Relaxed point defects in La3SbN2 (Pmmn)

Each is one defect in a periodic cell, named by the atoms that it adds and removes. Nearby atoms may have rearranged, and its site needn't be the most stable one. Unless it was free, the lattice is the bulk crystal's, which may come from another functional.

One N vacancy (La36N23Sb12), relaxed in r2SCAN:
71
Lattice="0 0 -10.682 0 -12.6059 -10.682 -13.1558 0 -21.364" pbc="T T T"
La -12.059 -12.303 -38.686
N -12.059 -11.881 -36.34
La -12.059 -9.46 -36.181
Sb -9.894 -9.481 -33.623
La -12.059 -12.398 -33.516
La -7.662 -12.261 -33.414
La -12.059 -6.601 -33.421
N -7.673 -11.882 -31.081
N -12.059 -7.048 -31.05
La -7.679 -9.442 -30.867
La -12.059 -9.316 -30.9
La -9.855 -5.94 -30.716
Sb -12.059 -3.073 -30.457
Sb -9.885 -9.484 -28.35
La -7.652 -12.248 -28.026
La -12.059 -6.659 -28.027
La -7.671 -6.653 -28.044
La -9.867 -3.155 -27.904
N -9.869 -5.569 -27.705
N -7.664 -11.867 -25.711
N -3.299 -11.867 -25.711
N -12.059 -7.028 -25.705
N -7.68 -7.044 -25.724
La -7.686 -9.449 -25.5
La -9.859 -5.955 -25.383
La -9.84 -0.354 -25.386
Sb -7.672 -3.155 -25.093
Sb -12.059 -3.137 -25.08
Sb -5.482 -9.447 -22.975
La -3.301 -12.261 -22.732
La -7.674 -6.637 -22.703
La -9.859 -3.158 -22.562
N -9.873 -5.56 -22.352
N -5.482 -5.567 -22.351
N -9.877 -0.727 -22.33
N -3.29 -11.882 -20.399
N -7.681 -7.031 -20.379
N -3.282 -7.031 -20.379
La -3.284 -9.442 -20.185
La -5.482 -5.969 -20.034
La -9.732 -0.368 -20.022
Sb -7.67 -3.141 -19.763
Sb -1.078 -9.484 -17.668
Sb -5.482 -9.449 -17.645
La -3.292 -6.653 -17.362
La -3.312 -12.248 -17.344
La -5.482 -3.154 -17.214
N -5.482 -5.569 -17.015
N -1.095 -5.569 -17.023
N -9.847 -0.74 -17.008
N -5.482 -0.734 -17.004
N -3.284 -7.044 -15.042
La -3.277 -9.449 -14.818
La -5.482 -5.974 -14.696
La -1.104 -5.955 -14.701
La -5.482 -0.348 -14.685
Sb -3.291 -3.155 -14.411
Sb -1.069 -9.481 -12.259
La -3.29 -6.637 -12.021
La -5.482 -3.156 -11.883
La -1.105 -3.158 -11.88
N -1.09 -5.56 -11.67
N -5.482 -0.726 -11.685
N -1.086 -0.727 -11.648
La -1.108 -5.94 -9.352
La -5.482 -0.342 -9.365
La -1.231 -0.368 -9.34
Sb -3.293 -3.141 -9.081
La -1.096 -3.155 -6.541
N -1.116 -0.74 -6.326
La -1.123 -0.354 -4.022
